Relaxed structures: AuMg on amorphous ZrO2

The learned potential PET-MAD made the oxide and the electrode by melting and quenching. DFT then relaxed the atoms toward forces of 0.1 eV/Å.

A periodic stack of oxide and electrode (Au30Mg30O84Zr42), relaxed in r2SCAN:
186
Lattice="10.5 0 0 0 10.5 0 0 0 25.8319" pbc="T T T"
Zr 3.595 2.714 0.29
Zr 1.333 6.183 0.323
O 8.367 7.813 0.765
Zr 9.716 9.544 0.764
Zr 10.369 2.521 0.891
O 3.665 0.597 1.145
O 0.865 4.356 1.095
Zr 7.059 1.204 1.151
O 0.533 7.915 1.236
O 5.262 8.223 1.216
O 0.552 0.557 1.326
O 5.498 2.825 1.357
O 8.251 2.978 1.422
Zr 6.964 4.543 1.756
O 5.182 5.733 1.754
O 8.006 10.019 1.847
O 2.827 2.721 2.204
O 2.417 6.145 2.167
O 2.889 8.88 2.35
Zr 7.319 8.106 2.449
Zr 2.203 0.289 2.572
O 7.873 6.046 2.775
Zr 4.157 7.289 2.822
O 0.103 2.715 2.976
O 6.244 1.033 3.116
Zr 1.593 4.235 3.164
Zr 1.145 7.705 3.274
Zr 4.692 2.546 3.378
O 0.245 5.808 3.491
O 8.921 8.238 3.644
O 0.747 9.728 3.63
O 6.295 3.946 3.679
O 5.784 7.902 3.901
O 3.321 1.046 4.111
O 3.518 4.203 4.141
O 8.921 0.795 4.219
O 2.817 7.309 4.424
Zr 9.075 6.32 4.553
Zr 6.988 0.755 5.047
Zr 9.859 2.489 4.998
O 8.868 4.344 5.021
O 1.199 3.51 5.121
Zr 9.898 9.705 5.249
O 5.348 2.176 5.335
O 0.223 7.702 5.293
Zr 6.753 4.085 5.616
O 7.288 6.326 5.691
O 7.911 9.439 5.814
O 5.458 10.064 5.923
O 7.835 2.335 6.016
O 2.381 9.698 5.968
Zr 3.728 0.591 6.077
Zr 3.039 4.078 6.112
O 10.498 0.926 6.25
Zr 6.237 8.094 6.177
Zr 2.363 7.742 6.413
O 5.031 4.639 6.561
O 2.025 5.682 6.708
O 4.369 7.476 6.741
O 3.107 2.283 7.01
Mg 4.788 5.917 8.053
Mg 0.578 0.623 8.157
Mg 0.879 5.477 8.304
Au 0.757 8.379 8.633
Mg 8.882 7.356 8.738
Mg 3.35 2.255 8.977
Au 6.42 7.857 9.046
Au 3.061 10.129 9.3
Au 0.668 2.983 9.644
Au 2.954 4.82 9.818
Au 7.5 5.205 9.812
Mg 8.433 2.724 9.899
Mg 7.386 10.11 10.133
Au 5.598 3.096 10.37
Mg 2.421 7.396 10.526
Au 9.833 0.676 10.898
Mg 10.019 5.453 11.124
Mg 5.129 5.794 11.074
Au 4.711 8.703 11.121
Au 10.108 8.196 11.242
Mg 7.408 7.494 11.628
Mg 4.698 0.863 11.693
Mg 1.66 10.201 11.678
Mg 2.236 3.163 11.879
Au 7.415 1.383 12.19
Au 2.972 5.697 12.615
Mg 7.446 4.133 12.732
Au 4.824 3.341 13.171
Mg 10.302 1.813 13.447
Mg 9 9.53 13.369
Au 0.334 4.403 13.498
Au 6.199 9.556 13.493
Au 8.746 6.37 13.601
Mg 0.898 7.227 13.608
Mg 3.624 8.703 13.604
Au 2.831 1.3 13.714
Au 5.93 6.351 13.679
Au 1.094 9.811 14.428
Au 7.614 2.398 14.872
Mg 2.613 3.797 14.941
Mg 5.243 1.115 15.079
Au 3.642 6.447 15.211
Mg 5.882 4.427 15.682
Mg 9.191 4.465 15.696
Au 9.662 7.965 15.69
Mg 5.764 8.192 15.922
Au 7.757 10.179 15.928
Au 1.002 5.776 16.1
Au 9.943 1.914 16.259
Mg 2.112 1.082 16.466
Mg 2.164 8.249 16.541
Au 7.594 6.459 16.831
Au 4.14 2.771 17.036
Au 0.23 9.947 17.304
Au 4.106 9.934 17.3
Mg 3.346 5.351 17.721
Au 1.275 3.515 17.781
Mg 6.698 1.696 17.966
Mg 8.949 8.336 18.306
O 6.652 3.436 19.007
O 2.219 6.498 19.013
O 4.941 5.608 19.14
Mg 10.195 1.177 19.185
O 5.755 0.312 19.268
O 8.216 1.377 19.36
Zr 0.258 5.638 19.533
O 8.724 5.208 19.634
Zr 6.924 6.353 19.582
O 10.347 7.581 19.562
O 7.523 8.396 19.66
O 3.717 2.241 20.021
Zr 1.024 9.189 20.026
O 1.637 0.72 20.209
Zr 3.969 0.208 20.279
O 10.272 2.784 20.324
Zr 5.133 3.649 20.333
Zr 3.657 6.77 20.345
O 3.069 8.841 20.338
Zr 8.223 3.268 20.386
Zr 7.346 10.34 20.449
Zr 1.786 2.872 20.646
O 9.638 10.012 20.643
O 5.596 7.284 20.944
O 3.328 4.697 20.967
O 6.716 4.8 21.223
O 6.414 2.088 21.269
O 0.547 5.154 21.43
O 5.688 9.999 21.768
O 3.537 0.834 22.236
O 0.94 8.686 22.236
O 3.258 6.88 22.33
O 8.7 3.418 22.46
O 8 0.478 22.576
Zr 9.617 9.581 22.639
O 4.877 3.418 22.669
Zr 5.849 8.092 22.749
O 1.913 3.191 22.758
O 7.936 8.326 22.756
Zr 5.503 1.358 22.992
Zr 3.299 4.846 23.065
O 0.07 0.818 23.301
Zr 6.75 4.417 23.311
O 8.369 5.737 23.277
Zr 10.247 4.86 23.388
O 5.243 5.87 23.468
Zr 2.091 1.204 23.738
Zr 2.361 8.111 23.658
Zr 8.822 1.871 23.838
O 4.297 8.932 23.756
O 1.632 5.83 23.996
O 6.856 2.514 24.192
O 4.073 1.551 24.546
O 9.941 3.357 24.739
Zr 8.377 7.284 24.663
O 6.36 7.684 24.738
O 9.702 8.928 24.658
O 2.229 9.878 24.705
O 10.026 6.121 25.107
O 3.753 4.566 25.231
O 1.719 2.226 25.462
O 3.131 7.329 25.507
O 6.036 0.14 25.594
O 6.827 5.128 25.551
Zr 5.067 6.312 25.611
O 8.919 0.996 25.756
Zr 4.311 9.622 25.795

A periodic stack of oxide and electrode (Au30Mg30O84Zr42), relaxed in r2SCAN:
186
Lattice="10.5 0 0 0 10.5 0 0 0 26.1839" pbc="T T T"
O 8.096 7.362 0.004
Zr 6.75 5.581 0.091
O 5.764 9.821 0.143
Zr 7.02 1.131 0.185
O 3.003 1.501 0.266
Zr 1.913 3.315 0.323
Zr 9.225 3.49 0.577
O 0.353 4.903 0.831
O 2.737 6.665 1.189
Zr 8.967 8.943 1.32
O 0.215 2.33 1.378
O 7.569 2.854 1.424
O 0.01 7.417 1.367
Zr 1.874 8.64 1.445
O 0.279 9.939 1.659
O 5.7 1.28 1.843
O 8.46 5.216 1.788
O 3.264 3.575 1.9
O 5.693 5.299 1.887
O 3.418 10.017 2.065
O 8.337 0.204 2.243
Zr 3.793 1.592 2.284
Zr 3.672 5.511 2.572
Zr 10.173 5.953 2.835
Zr 10.349 1.003 2.927
O 8.275 7.793 2.854
O 1.884 1.6 3.27
Zr 7.122 4.641 3.252
O 1.466 5.137 3.445
O 2.064 8.379 3.435
O 5.965 9.621 3.396
Zr 6.937 1.025 3.646
O 4.384 7.155 3.554
O 5.934 3.106 3.724
O 8.791 2.061 3.842
Zr 4.049 9.157 3.898
O 4.209 1.096 4.335
O 9.005 4.832 4.343
Zr 7.065 8.2 4.401
O 3.865 4.671 4.543
O 6.56 6.062 4.603
O 10.324 7.064 4.599
O 0.456 10.445 4.635
O 7.882 10.052 4.998
Zr 2.086 1.165 5.174
O 0.546 2.801 5.322
Zr 1.815 4.463 5.328
Zr 1.264 8.296 5.325
Zr 5.045 2.972 5.587
O 5.218 8.334 5.603
O 6.892 2.003 5.672
Zr 4.621 6.336 5.7
O 2.595 6.726 5.681
O 2.893 9.725 5.668
Zr 8.954 2.64 5.803
O 2.998 2.795 6.079
O 8.128 7.74 6.141
Zr 9.189 5.997 6.168
O 5.285 4.597 6.715
O 0.573 5.357 6.655
Zr 8.733 9.657 6.804
O 8.45 4.241 6.926
O 0.161 8.897 6.929
O 9.355 1.145 7.029
Mg 4.324 9.315 7.137
Au 6.355 0.029 8.236
Mg 1.089 5.679 8.542
Au 3.751 7.126 8.628
Mg 5.062 4.818 8.698
Mg 0.693 9.11 8.846
Mg 8.355 4.346 8.943
Mg 9.522 1.421 8.973
Au 9.18 6.941 9.072
Mg 6.425 7.968 9.071
Au 6.021 2.446 9.414
Au 8.571 9.605 9.761
Au 0.506 3.409 9.916
Au 3.35 9.619 9.89
Mg 3.357 2.071 10.416
Au 2.984 4.958 10.422
Au 1.003 0.697 10.674
Au 1.478 7.397 10.702
Au 7.101 5.944 10.876
Mg 5.743 0.203 10.968
Mg 4.434 7.339 11.431
Mg 9.935 5.503 11.464
Mg 5.88 3.676 11.793
Au 7.044 8.624 11.944
Mg 9.918 8.788 11.967
Mg 9.88 2.364 12.12
Mg 2.734 9.892 12.504
Au 1.951 3.512 12.613
Au 4.444 1.613 12.962
Mg 1.844 6.37 13.13
Au 8.23 4.146 13.227
Au 4.334 5.362 13.261
Au 0.377 0.298 13.465
Mg 6.712 6.544 13.61
Au 9.618 6.756 13.958
Mg 5.632 9.783 14.03
Mg 7.496 1.719 14.19
Au 8.469 9.495 14.388
Mg 0.111 4.265 14.564
Au 3.729 7.903 14.634
Mg 3.288 3.262 15.001
Au 6.089 4 15.036
Au 2.614 0.009 15.167
Mg 0.921 8.377 15.286
Au 5.103 1.375 15.723
Au 2.156 5.728 15.783
Mg 10.441 0.867 15.993
Mg 8.158 5.621 16.025
Au 6.503 8.077 15.98
Mg 4.888 6.066 16.33
Au 9.112 3.132 16.563
Au 7.647 0.703 16.738
Mg 4.356 9.529 16.997
Mg 8.78 8.83 17.119
Au 2.721 1.543 17.547
Mg 0.996 3.84 17.522
Mg 6.301 3.021 17.566
Au 3.653 4.215 17.698
Au 0.986 9.693 17.723
Mg 9.379 1.331 18.86
O 4.619 9.221 18.908
O 8.195 8.413 19.008
O 0.881 4.829 19.206
O 6.068 2.852 19.519
O 1.51 7.716 19.741
Zr 2.577 5.803 19.944
Zr 10.008 8.307 19.921
Zr 6.377 8.903 19.892
Zr 4.086 2.668 20.013
O 9.027 2.92 20.065
O 9.708 10.398 20.205
Zr 2.98 9.188 20.299
O 9.227 6.238 20.616
O 3.026 1.018 20.717
Zr 10.258 4.471 20.781
O 3.772 7.219 20.781
O 7.04 0.018 20.909
O 3.319 4.188 20.983
Zr 7.259 2.992 21.171
O 6.561 7.38 21.168
O 4.779 9.383 21.504
O 1.291 5.767 21.788
O 9.743 8.511 21.937
O 1.736 9.543 21.903
O 5.395 2.179 21.958
O 0.797 3.134 22.141
O 6.415 4.58 22.15
Zr 8.93 10.394 22.057
Zr 7.973 6.173 22.334
O 8.842 4.192 22.378
Zr 2.025 1.086 22.461
O 7.977 1.725 22.613
Zr 4.839 7.469 22.577
Zr 5.756 0.257 22.756
O 10.461 0.862 23.083
Zr 0.881 7.802 23.195
Zr 2.014 4.476 23.295
O 3.176 2.846 23.36
O 4.065 5.506 23.38
O 7.458 9.687 23.35
Zr 5.066 3.684 23.533
O 9.537 6.563 23.545
O 2.961 7.716 23.503
O 3.441 0.371 23.605
Zr 9.602 2.667 23.606
O 6.667 6.94 23.683
O 5.106 9.069 23.989
O 1.34 6.083 24.518
O 5.732 1.317 24.681
O 0.667 3.352 24.78
O 0.24 8.351 24.956
Zr 6.844 8.615 25.023
O 5.997 4.13 25.199
O 8.64 2.123 25.317
Zr 3.35 6.657 25.308
O 8.623 4.898 25.368
O 3.046 4.569 25.485
Zr 4.019 10.405 25.476
Zr 10.057 6.407 25.567
O 5.306 6.941 25.819
O 2.917 8.768 25.898
O 8.203 9.974 25.926

A periodic stack of oxide and electrode (Au30Mg30O84Zr42), relaxed in r2SCAN:
186
Lattice="10.5 0 0 0 10.5 0 0 0 25.9634" pbc="T T T"
O 5.243 5.46 0.141
Zr 7.119 9.574 0.12
O 2.56 2.291 0.164
Zr 3.491 4.229 0.229
Zr 7.185 2.274 0.331
O 9.057 3.393 0.348
O 1.3 8.277 0.456
O 8.274 0.661 0.943
O 0.429 1.097 0.87
O 9.098 8.791 0.9
O 2.566 5.822 1.131
O 7.513 6.111 1.223
O 5.682 0.462 1.281
O 2.939 10.484 1.428
Zr 5.441 6.915 1.548
O 10.3 5.991 1.709
O 0.867 3.544 1.817
O 4.079 8.325 1.944
O 6.706 8.535 1.999
O 6.976 3.201 2.127
Zr 2.056 1.832 2.234
O 3.535 3.643 2.348
Zr 9.278 3.982 2.325
Zr 1.871 8.841 2.342
Zr 9.653 0.129 2.409
Zr 8.743 7.347 2.373
Zr 1.798 5.108 2.943
Zr 4.899 9.939 3.003
O 1.192 0.208 3.219
O 10.315 8.653 3.227
O 9.536 2.188 3.309
Zr 5.312 2.735 3.251
O 3.819 1.231 3.378
O 8.311 5.373 3.439
O 5.438 6.188 3.363
O 1.904 7.074 3.476
O 6.233 1.05 3.938
O 0.039 4.526 4.169
O 3.192 9.265 4.188
O 8.614 10.297 4.237
O 1.826 2.466 4.375
O 8.218 7.56 4.509
O 5.846 9.134 4.779
O 2.649 5.123 4.87
O 5.244 3.519 5.03
Zr 6.083 7.078 4.961
Zr 2.221 0.347 5.097
Zr 10.366 2.595 5.206
Zr 9.065 5.647 5.241
Zr 9.867 8.976 5.335
Zr 7.091 0.062 5.473
Zr 2.36 7.234 5.464
O 0.193 0.643 5.633
O 0.041 6.991 5.639
O 8.63 3.583 5.938
Zr 3.015 3.506 6.018
O 7.047 5.662 6.042
O 4.341 7.049 6.008
O 1.498 9.06 6.139
O 3.453 1.443 6.267
Zr 6.629 3.696 6.623
O 8.319 9.299 6.652
O 1.142 3.314 6.764
O 6.531 1.491 6.993
O 4.475 4.026 7.423
Mg 4.582 1.05 7.803
Mg 4.328 6.079 7.753
Mg 1.304 9.08 8.188
Au 1.817 6.409 8.287
Mg 8.624 8.9 8.601
Mg 0.879 3.041 8.687
Mg 7.35 1.431 8.963
Au 10.214 0.586 9.177
Au 7.169 4.596 9.195
Au 6.036 7.161 9.347
Mg 4.558 3.725 9.442
Au 2.477 0.657 9.488
Au 10.412 7.409 10.121
Mg 4.206 9.178 10.092
Au 9.103 2.872 10.232
Au 2.319 4.638 10.536
Au 6.827 9.531 10.487
Au 5.001 1.393 10.56
Mg 4.454 6.268 11.309
Mg 1.172 9.509 11.336
Mg 7.829 6.988 11.383
Au 9.913 5.136 11.607
Mg 8.725 0.335 11.69
Mg 0.937 2.422 11.729
Mg 6.712 3.174 11.675
Au 2.999 0.769 12.499
Mg 1.518 6.482 12.664
Au 3.499 8.416 12.674
Mg 3.795 3.521 12.947
Au 9.779 8.307 12.921
Mg 5.6 10.369 12.892
Au 8.901 2.731 13.097
Au 6.169 5.341 13.121
Au 0.194 0.425 13.572
Au 0.807 4.052 13.9
Au 7.082 8.064 13.949
Mg 8.768 5.65 14.01
Au 7.778 0.418 14.403
Mg 4.43 6.782 14.67
Mg 1.675 8.975 14.65
Mg 2.095 1.796 14.94
Au 0.611 6.606 15.34
Au 2.94 4.571 15.482
Mg 9.533 2.412 15.671
Au 4.625 2.075 15.792
Au 6.691 3.764 15.795
Mg 9.224 8.528 15.754
Mg 6.019 9.523 16.04
Au 3.442 10.125 16.391
Au 6.828 6.792 16.527
Au 9.036 5.106 16.608
Au 0.401 0.039 16.716
Au 4.111 7.54 17.334
Mg 4.777 4.837 17.397
Mg 1.038 4.808 17.476
Mg 1.577 8.254 17.73
Mg 2.778 1.82 17.931
Au 0.041 2.313 18.23
Mg 7.935 3.244 18.204
O 1.287 6.417 18.818
Mg 5.994 7.319 19.014
O 4.219 1.344 19.337
O 4.026 4.432 19.324
O 2.136 9.586 19.343
O 9.768 8.591 19.648
O 6.336 9.275 19.576
Zr 4.16 9.767 19.624
O 6.816 3.594 19.774
Zr 3.067 6.197 19.995
Zr 0.427 10.402 20.018
O 9.359 5.078 20.338
Zr 4.887 2.961 20.409
Zr 0 6.778 20.417
O 4.433 7.688 20.473
O 6.81 6.563 20.63
Zr 7.946 8.89 20.7
Zr 10.499 3.299 20.751
O 1.067 1.631 21.042
O 1.352 4.756 21.173
Zr 7.568 4.732 21.308
O 1.69 7.354 21.295
O 8.867 0.039 21.383
O 3.872 10.294 21.619
O 9.121 7.458 21.832
O 3.8 5.641 21.887
O 1.166 9.868 21.929
O 3.57 2.745 21.951
O 8.817 2.988 21.996
O 5.852 3.989 22.069
O 6.261 1.32 22.224
Zr 5.34 6.878 22.219
O 6.785 8.751 22.46
Zr 2.275 1.057 22.624
Zr 8.335 1.186 22.995
Zr 2.344 4.561 23.064
Zr 2.008 8.375 23.112
Zr 5.292 10.054 23.127
O 7.104 6.032 23.193
O 4.144 8.198 23.175
O 1.402 2.719 23.499
Zr 5.369 2.768 23.635
Zr 8.599 7.737 23.761
O 4.077 1.136 23.879
O 2 6.444 23.904
O 3.964 4.177 24.188
O 0.169 8.12 24.169
O 1.975 10.196 24.348
O 9.824 1.379 24.351
O 8.599 9.666 24.423
O 6.824 0.968 24.592
O 7.048 3.584 24.601
O 9.28 6.09 24.899
O 5.166 9.587 25.136
O 1.431 4.501 25.218
O 7.016 7.66 25.185
Zr 7.289 5.513 25.288
Zr 0.466 2.667 25.492
Zr 0.051 9.859 25.512
Zr 0.742 6.462 25.662
Zr 4.077 0.67 25.908
O 5.071 2.579 25.946

A periodic stack of oxide and electrode (Au30Mg30O84Zr42), relaxed in r2SCAN:
186
Lattice="10.5 0 0 0 10.5 0 0 0 26.254" pbc="T T T"
O 8.802 2.342 0.149
O 6.204 3.196 0.08
Zr 8.017 4.658 0.135
Zr 6.908 1.075 0.201
O 8.264 9.854 0.216
Zr 4.668 4.646 0.433
Zr 4.09 9.416 0.36
O 0.111 0.63 1.011
O 8.56 6.554 1.11
O 2.779 0.294 1.262
O 0.736 3.177 1.319
O 3.179 5.717 1.259
O 0.127 8.428 1.349
O 5.305 0.447 1.524
O 5.854 8.3 1.516
O 3.605 3.197 1.567
O 0.557 5.883 1.898
O 8.165 3.845 2.07
O 5.656 5.397 2.092
O 3.187 8.433 2.063
O 7.67 1.019 2.225
Zr 9.433 2.064 2.162
Zr 1.974 4.415 2.335
Zr 1.261 9.842 2.379
Zr 3.88 1.466 2.708
Zr 4.506 7.056 2.682
Zr 9.651 7.034 2.96
Zr 6.681 9.812 2.976
O 8.41 8.719 3.179
O 10.281 0.544 3.495
Zr 6.782 4.307 3.466
O 2.353 0.618 3.793
O 5.27 2.87 3.846
O 10.237 3.134 3.786
O 3.011 5.965 3.851
O 8.129 5.861 4.01
O 0.508 8.4 4.006
O 5.099 0.242 4.089
O 2.505 3.263 4.096
O 5.688 8.118 4.131
O 0.142 5.841 4.715
Zr 0.908 1.796 4.792
O 7.525 0.086 4.854
O 7.719 3.143 4.895
O 5.62 5.412 4.9
Zr 9.364 9.67 4.986
Zr 1.869 6.829 5.245
Zr 3.975 4.251 5.27
Zr 9.433 4.304 5.418
Zr 6.238 1.665 5.481
O 2.909 8.468 5.601
Zr 7.146 6.814 5.714
Zr 4.705 9.228 5.652
O 8.69 8.047 5.862
O 0.07 0.428 6.085
O 0.213 3.081 6.324
O 4.718 2.933 6.486
O 2.821 5.46 6.469
O 5.025 0.358 6.688
O 8.121 5.323 6.691
O 5.811 7.936 6.793
Mg 10.353 1.634 7.771
Au 7.569 1.685 8.09
Mg 4.81 1.682 8.159
Mg 7.512 4.346 8.297
Mg 3.214 5.35 8.503
Mg 5.465 7.905 8.725
Au 1.604 3.498 9.58
Au 2.923 7.603 9.876
Au 8.939 10.458 9.865
Au 9.373 3.201 9.982
Au 5.732 5.468 9.99
Au 1.125 0.858 10.236
Au 6.073 10.132 10.226
Au 4.149 3.035 10.425
Mg 6.813 2.31 10.734
Mg 0.911 5.77 10.853
Mg 0.584 8.881 11.101
Mg 3.55 0.018 11.348
Mg 8.162 5.364 11.341
Mg 5.069 7.511 11.621
Mg 8.027 8.913 11.881
Mg 9.492 1.28 12.092
Mg 2.416 3.051 12.594
Mg 5.425 4.537 12.556
Au 10.277 3.914 12.675
Au 9.816 7.053 12.686
Au 2.546 7.388 12.659
Au 5.068 1.813 12.819
Au 1.43 0.576 13.054
Au 5.66 9.561 13.134
Au 7.605 3.073 13.278
Au 9.393 9.821 14.147
Mg 1.133 5.68 14.252
Au 3.657 5.024 14.398
Mg 7.209 0.766 14.648
Mg 8.71 5.132 14.614
Mg 1.327 8.704 14.621
Mg 3.72 0.339 14.666
Mg 4.361 7.616 14.703
Mg 9.935 2.096 14.79
Mg 7.359 8.123 14.852
Mg 5.325 3.126 15.354
Au 6.244 5.674 15.519
Mg 2.19 3.291 15.795
Au 9.763 7.348 15.754
Au 1.284 0.613 15.95
Au 7.915 3.115 16.365
Au 5.73 9.772 16.401
Au 0.137 4.781 16.837
Au 2.454 6.332 16.757
Au 3.056 8.998 16.78
Au 3.771 1.583 17.131
Au 8.687 0.421 17.327
Mg 5.183 7.268 17.605
Mg 8.126 5.548 17.66
Mg 0.241 9.169 17.662
Mg 6.324 1.494 17.834
Mg 10.476 2.277 17.801
Au 7.955 8.263 17.872
Au 2.937 4.008 18.419
O 5.401 6.463 19.348
O 0.73 2.248 19.637
O 7.717 5.199 19.606
O 0.744 9.271 19.605
O 6.774 1.475 19.783
O 3.144 0.554 20.037
O 0.449 6.058 20.088
Zr 7.703 10.083 20.094
O 5.94 8.999 20.321
Zr 7.262 3.35 20.361
O 3.137 7.55 20.411
Zr 0.715 4.17 20.535
Zr 7.154 6.91 20.465
Zr 1.037 0.568 20.634
O 5.268 3.747 20.599
Zr 4.184 5.72 20.696
Zr 1.147 7.746 20.802
Zr 4.056 9.414 20.948
Zr 3.748 2.373 20.974
O 9.483 0.534 21.105
O 9.27 3.61 21.097
O 8.526 8.396 21.112
O 2.679 4.287 21.324
O 5.811 6.149 21.92
O 2.155 9.371 22.044
O 1.915 1.758 22.092
O 7.099 10.408 22.227
O 4.438 0.645 22.25
O 7.268 2.886 22.385
O 8.412 6.157 22.387
O 0.585 4.612 22.658
O 3.4 6.362 22.831
O 0.48 7.633 22.756
O 4.649 8.556 22.83
Zr 8.647 1.07 22.889
O 4.033 3.047 22.963
Zr 9.059 4.338 23.036
Zr 8.998 7.965 23.073
Zr 2.462 4.63 23.489
Zr 5.664 10.168 23.666
O 9.717 2.523 23.839
Zr 2.522 8.1 23.835
O 9.394 9.95 23.829
Zr 2.858 1.319 23.927
Zr 5.365 6.694 23.926
Zr 5.879 3.044 24.035
O 6.981 8.064 24.081
O 7.163 1.275 24.419
O 7.48 4.362 24.404
O 4.597 4.765 24.635
O 3.389 9.943 24.648
O 4.773 1.493 24.844
O 1.77 6.072 24.824
O 1.015 0.775 24.855
O 2.129 3.108 24.861
O 9.341 7.693 25.198
O 4.119 7.624 25.27
O 1.33 8.498 25.445
O 9.88 4.805 25.52
Zr 0.299 2.518 25.63
O 5.928 9.748 25.679
Zr 10.246 9.759 25.737
O 6.39 6.13 25.883
Zr 0.383 6.643 26.171
Zr 7.369 7.989 26.194

A periodic stack of oxide and electrode (Au30Mg30O84Zr42), relaxed in r2SCAN:
186
Lattice="10.5 0 0 0 10.5 0 0 0 26.3478" pbc="T T T"
Zr 1.929 7.747 0.24
Zr 2.057 2.521 0.33
Zr 9.524 10.35 0.348
Zr 7.409 3.081 0.581
Zr 9.67 5.18 0.712
O 0.564 9.173 0.937
O 3.251 3.975 0.967
O 0.535 1.24 1.127
O 3.518 6.445 1.118
O 5.755 9.582 1.092
O 0.917 6.347 1.212
O 3.219 1.109 1.333
O 6.138 6.952 1.336
O 3.075 8.943 1.368
O 8.49 1.245 1.521
O 5.941 1.652 1.627
O 5.871 4.254 1.591
O 0.748 3.833 1.717
O 8.443 9.173 1.783
O 9.034 6.462 2.221
O 8.576 3.874 2.337
Zr 1.839 10.385 2.276
Zr 2.272 5.173 2.4
Zr 4.569 7.851 2.363
Zr 6.989 10.445 2.534
Zr 9.93 2.393 2.618
Zr 7.2 5.61 2.731
Zr 5.311 2.935 3.198
Zr 9.28 8.099 3.456
O 1.148 1.576 3.641
O 3.778 4.347 3.634
O 2.837 6.882 3.564
O 5.663 9.172 3.586
O 0.428 9.479 3.715
O 5.399 6.596 3.775
O 2.989 9.731 3.857
O 3.829 1.76 3.989
O 6.223 1.159 4.115
O 6.523 4.162 4.229
O 9.049 1.559 4.278
O 1.366 4.415 4.447
O 7.833 6.949 4.368
O 8.091 9.555 4.403
O 0.152 7.177 4.807
Zr 4.494 0.012 5.036
Zr 1.989 8.247 5.024
Zr 2.583 2.839 5.135
Zr 0.163 0.542 5.259
Zr 4.07 5.819 5.254
Zr 6.328 8.021 5.258
O 9.055 4.587 5.516
O 4.197 8.269 5.558
Zr 7.571 0.872 5.722
Zr 0.282 5.428 5.843
O 3.951 3.968 6.207
Zr 7.259 4.54 6.247
O 5.901 6.152 6.242
O 2.322 6.528 6.239
O 6.189 9.925 6.186
O 1.23 1.892 6.256
O 1.426 9.704 6.273
O 6.696 2.566 6.42
O 3.77 1.163 6.518
O 9.25 0.665 6.777
Mg 4.905 2.58 7.397
Mg 2.153 0.568 7.58
Au 0.982 4.132 8.348
Mg 2.022 6.696 8.261
Mg 9.267 1.573 8.556
Mg 9.468 6.221 8.886
Au 7.749 4.091 9.023
Au 6.253 1.672 9.541
Au 1.067 1.505 9.853
Au 2.865 9.758 9.912
Au 3.899 7.199 10.029
Mg 0.18 9.13 10.035
Mg 5.524 9.607 10.339
Mg 3.733 2 10.403
Au 8.21 10.3 10.386
Mg 5.572 5.018 10.476
Mg 10.152 3.839 10.676
Mg 2.495 4.963 10.802
Au 0.18 6.556 11.331
Au 8.073 5.231 11.624
Mg 6.986 2.572 12.011
Mg 8.386 8.021 11.993
Mg 9.943 0.987 12.15
Au 5.758 7.381 12.132
Au 1.578 2.808 12.266
Mg 2.374 0.262 12.524
Au 4.418 3.428 12.524
Mg 2.836 7.668 12.674
Au 6.578 10.255 12.75
Au 0.349 9.028 12.804
Au 1.83 5.269 13.511
Mg 9.68 3.932 13.695
Mg 6.369 5.236 13.689
Au 8.338 1.595 14.179
Mg 4.854 1.184 14.461
Mg 10.435 6.95 14.467
Au 8.553 9.097 14.598
Mg 5.562 8.512 14.663
Mg 2.067 2.671 14.9
Au 3.024 9.564 14.872
Mg 0.369 10.411 15.14
Au 4.511 3.834 15.228
Mg 3.167 6.299 15.611
Au 8.508 5.352 15.715
Mg 6.977 3.184 16.129
Au 6.827 0.409 16.17
Au 5.88 6.063 16.242
Au 0.611 5.22 16.542
Au 1.273 8.136 16.781
Au 0.471 1.797 17.07
Au 7.213 8.289 17.19
Au 4.195 8.355 17.262
Mg 2.65 0.124 17.433
Au 4.767 1.877 17.439
Au 2.705 3.645 17.388
Au 9.328 10.078 17.441
Mg 9.454 7.026 17.895
Mg 6.064 10.319 18.672
Mg 1.655 6.191 18.768
Mg 5.539 6.628 18.811
O 2.341 0.299 19.445
Zr 2.041 2.321 19.751
O 10.254 6.578 19.76
O 7.054 0.973 20.006
O 2.775 7.253 20.043
O 1.895 4.642 20.208
O 0.097 2.592 20.314
O 8.523 4.068 20.267
O 5.012 5.146 20.255
O 6.727 7.006 20.396
Zr 2.919 9.22 20.524
O 5.019 9.727 20.516
Zr 8.542 2.041 20.718
Zr 10.42 4.735 20.898
Zr 6.952 5.08 21.12
O 3.451 2.145 21.228
Zr 3.418 5.733 21.256
O 0.953 9.233 21.325
Zr 5.408 1.213 21.368
Zr 9.983 7.821 21.443
O 8.333 8.963 21.482
O 6.666 2.899 21.671
Zr 6.315 8.443 21.738
O 8.796 6.045 22.097
O 0.989 6.398 22.188
O 4.435 7.388 22.27
O 8.985 1.268 22.541
O 3.116 9.659 22.589
O 6.489 10.375 22.594
O 0.18 3.929 22.701
O 2.91 4.545 22.809
O 6.334 5.253 22.977
O 1.322 1.484 23.093
O 4.899 1.85 23.245
Zr 1.171 10.01 23.324
Zr 3.025 2.577 23.425
O 10.014 8.725 23.418
Zr 8.343 9.949 23.481
O 8.286 3.656 23.723
O 7.129 7.967 23.664
Zr 6.222 3.299 23.877
Zr 1.263 5.365 23.887
Zr 9.962 2.591 24.093
Zr 8.056 5.876 24.142
Zr 3.834 8.231 24.074
O 10.05 0.523 24.782
O 4.389 3.919 24.781
O 1.406 3.411 24.909
O 2.528 6.628 24.876
O 2.08 9.08 24.898
O 10.055 5.546 24.951
O 4.983 9.576 25.028
O 5.111 6.976 25.223
O 3.214 1.515 25.255
O 6.395 1.895 25.467
O 6.75 4.632 25.49
O 7.913 9.798 25.499
O 8.172 6.889 25.88
Zr 6.639 8.186 25.972
O 9.304 3.192 26.102
Zr 4.861 0.713 26.254
Zr 4.813 5.195 26.26
